Relaxed structures: Zn0.25Cd0.75Se/ZnTe on Zn0.25Cd0.75Se(001)

Each layer is strained to the substrate's lattice, and an alloy is one quasirandom cell.

A superlattice of the two layers (Cd17Se24Te24Zn31), relaxed in r2SCAN:
96
Lattice="8.4825 0 0 0 8.4825 0 0 0 36.5357" pbc="T T T"
Cd 0.055 4.247 0.755
Cd 4.17 4.247 0.765
Zn 0.057 8.476 0.768
Cd 4.185 8.475 0.776
Se 6.476 8.463 2.123
Se 6.354 4.258 2.229
Se 2.011 8.472 2.321
Se 2.111 4.25 2.425
Zn 2.093 2.1 3.691
Cd 6.369 2.089 3.704
Zn 2.096 6.382 3.731
Cd 6.373 6.391 3.765
Se 0.109 2.118 5.133
Se 4.116 2.105 5.101
Se 0.125 6.361 5.195
Se 4.107 6.37 5.161
Cd 0.065 0.025 6.732
Cd 4.172 0.023 6.724
Cd 0.056 4.212 6.739
Cd 4.166 4.211 6.724
Se 6.36 0.004 8.206
Se 6.358 4.24 8.233
Se 2.12 0.112 8.378
Se 2.106 4.116 8.403
Zn 2.104 2.096 9.827
Cd 6.394 2.107 9.814
Cd 2.103 6.368 9.8
Cd 6.4 6.38 9.804
Se 4.128 2.119 11.211
Se 0.127 2.011 11.309
Se 4.243 6.359 11.32
Se 0.021 6.473 11.416
Zn 0.075 0.028 12.809
Cd 4.168 0.031 12.833
Cd 0.074 4.211 12.804
Cd 4.153 4.206 12.827
Se 6.48 0.034 14.139
Se 6.36 4.222 14.253
Se 2.006 0.012 14.385
Se 2.107 4.236 14.5
Cd 6.379 6.403 15.72
Zn 2.091 2.097 15.779
Cd 6.379 2.091 15.781
Zn 2.091 6.393 15.758
Se 0.108 2.117 17.24
Se 4.125 2.1 17.187
Se 0.099 6.371 17.212
Se 4.133 6.391 17.16
Zn 0.045 4.252 18.531
Zn 4.189 4.253 18.475
Zn 0.046 8.477 18.54
Zn 4.189 8.479 18.525
Te 6.345 4.247 20.002
Te 6.355 8.481 20.023
Te 2.132 4.249 20.105
Te 2.123 8.48 20.127
Zn 2.123 2.128 21.647
Zn 6.357 2.127 21.571
Zn 6.357 6.359 21.578
Zn 2.123 6.359 21.657
Te 4.26 2.123 23.163
Te 8.462 2.124 23.156
Te 4.26 6.362 23.168
Te 8.462 6.361 23.162
Zn 4.251 0.002 24.715
Zn 8.474 0.002 24.712
Zn 4.251 4.241 24.715
Zn 8.474 4.241 24.714
Te 2.123 0.001 26.255
Te 6.361 0.001 26.27
Te 2.122 4.241 26.251
Te 6.362 4.241 26.267
Zn 2.126 2.124 27.808
Zn 6.359 2.124 27.813
Zn 2.126 6.36 27.808
Zn 6.359 6.36 27.813
Te 0.001 2.126 29.349
Te 0.001 6.356 29.35
Te 4.244 2.131 29.368
Te 4.244 6.352 29.369
Zn 4.25 0.001 30.905
Zn 8.481 0.001 30.885
Zn 4.248 4.24 30.946
Zn 8.482 4.24 30.906
Te 2.116 0.002 32.428
Te 6.375 0.002 32.451
Te 2.102 4.238 32.471
Te 6.388 4.239 32.492
Zn 2.099 2.1 34.005
Zn 6.399 2.102 34.035
Zn 2.099 6.381 33.994
Zn 6.4 6.381 34.029
Te 4.232 2.117 35.509
Te 4.231 6.364 35.495
Te 0.026 2.025 35.614
Te 0.028 6.458 35.601
